Relaxed structures: Pm-3m Sr3SnO(110) on Imm2 Cu2SnTe3(010)

2 cells of Sr3SnO(110) on 3 of Cu2SnTe3(010), with [1-10] along [10-1]; the film is strained by +3.8% and +1.9% in the plane and −1.3% along its normal. The learned potential PET-MAD placed the film on the substrate, for up to three pairs of terminations. DFT then relaxed up to 6 Å on each side of the interface, with the rest of the substrate held and the rest of the film rigid, and the same atoms of each slab alone.

The interface (12 Cu, 8 O, 14 Sn, 24 Sr and 18 Te atoms), relaxed in r2SCAN+rVV10:
76
Lattice="4.3494 6.0386 0 -8.6988 6.0386 0 0 0 40.32" pbc="T T F"
Te -2.185 4.525 6.964
Te 2.164 4.525 6.964
Te -2.185 10.563 6.964
Cu -4.359 5.583 7.673
Cu -0.01 5.583 7.673
Cu -4.359 11.622 7.673
Te -0.007 1.366 9.412
Sn -2.182 3.203 9.367
Sn 2.167 3.203 9.367
Te -4.356 7.404 9.412
Te -0.007 7.404 9.412
Sn -2.182 9.242 9.367
Cu 0 0.004 11.599
Cu -4.349 6.043 11.599
Cu 0 6.043 11.599
Te -6.524 4.703 11.719
Te -2.175 4.703 11.719
Te 2.175 4.703 11.719
Cu -2.12 2.909 13.534
Te 0.007 7.699 13.498
Te -4.414 7.765 13.528
Cu -2.19 8.977 13.547
Te 0.04 1.584 13.624
Cu 2.111 3.078 13.711
Te -1.999 4.346 15.671
Sn -4.302 6.058 15.728
Te -2.248 10.374 15.755
Te 2.076 4.678 15.87
Sn -0.275 6.619 16.038
Sn 0.055 0.442 16.217
Cu -1.757 8.471 17.468
Cu -6.375 9.043 17.747
Cu -1.824 3.371 17.966
Te -4.186 7.756 18.125
Te -4.154 3.141 18.994
Sr -6.45 5.532 19.099
Te 0.263 2.804 19.261
Sr 1.268 6.163 19.256
Sr -2.075 7.155 20.852
Sr -5.745 9.635 21.038
O 0.065 5.938 21.235
Sn -0.055 0.693 21.346
Sn -4.072 4.229 21.613
O -3.892 8.507 21.662
Sr -0.737 4.083 22.545
Sr 1.212 7.104 22.962
Sr -5.016 7.021 23.127
Sr -2.806 10.007 23.103
Sn 2.487 4.052 24.704
Sr 0.263 1.096 24.793
O -1.865 2.522 24.888
Sr -3.915 4.032 24.929
O -6.169 5.561 24.885
Sn -1.868 7.022 24.886
Sr -0.749 4.057 26.599
Sr -5.098 7.076 26.599
Sr 1.426 7.076 26.599
Sr -2.924 10.095 26.599
Sn 0.3 0.979 28.38
Sn -4.049 3.998 28.38
Sr 2.537 4.103 28.366
O 0.331 5.558 28.37
Sr -1.812 7.122 28.366
O -4.019 8.578 28.37
Sr -0.842 3.933 29.971
Sr -5.191 6.952 29.971
Sr 1.327 6.948 30.448
Sr -3.022 9.967 30.448
O -1.698 2.734 31.934
Sn 2.397 3.934 31.877
O -6.047 5.753 31.934
Sn -1.953 6.954 31.877
Sr 0.284 0.967 31.955
Sr -4.065 3.987 31.955
Sr -0.569 4.343 33.363
Sr -4.919 7.363 33.363

The strained slab of Pm-3m Sr3SnO(110) alone (8 O, 8 Sn and 24 Sr atoms), relaxed in r2SCAN+rVV10:
40
Lattice="4.3494 6.0386 0 -8.6988 6.0386 0 0 0 26.88" pbc="T T F"
Sr 1.58 7.34 6.669
Sr -2.768 10.359 6.67
Sr 2.431 3.99 8.129
O 0.467 5.737 8.125
Sr -1.923 7.002 8.125
O -3.882 8.756 8.125
Sn 0.191 0.891 8.163
Sn -4.157 3.91 8.163
Sr -0.868 3.925 9.585
Sr -5.224 6.946 9.582
Sr 1.303 6.946 10.062
Sr -3.04 9.957 10.062
Sn 2.442 3.977 11.649
Sn -1.907 6.996 11.649
Sr 0.339 1.07 11.662
O -1.86 2.541 11.665
Sr -4.008 4.095 11.663
O -6.21 5.559 11.666
Sr -0.76 4.066 13.441
Sr -5.109 7.085 13.441
Sr 1.415 7.085 13.441
Sr -2.934 10.104 13.441
Sn 0.29 0.988 15.223
Sn -4.06 4.007 15.223
Sr 2.526 4.112 15.209
O 0.32 5.567 15.212
Sr -1.823 7.131 15.209
O -4.029 8.586 15.212
Sr -0.852 3.942 16.813
Sr -5.202 6.961 16.813
Sr 1.316 6.957 17.29
Sr -3.033 9.976 17.29
Sn 2.386 3.943 18.72
Sn -1.963 6.963 18.72
Sr 0.274 0.976 18.797
O -1.708 2.743 18.776
Sr -4.076 3.995 18.797
O -6.058 5.762 18.776
Sr -0.58 4.352 20.205
Sr -4.929 7.372 20.205
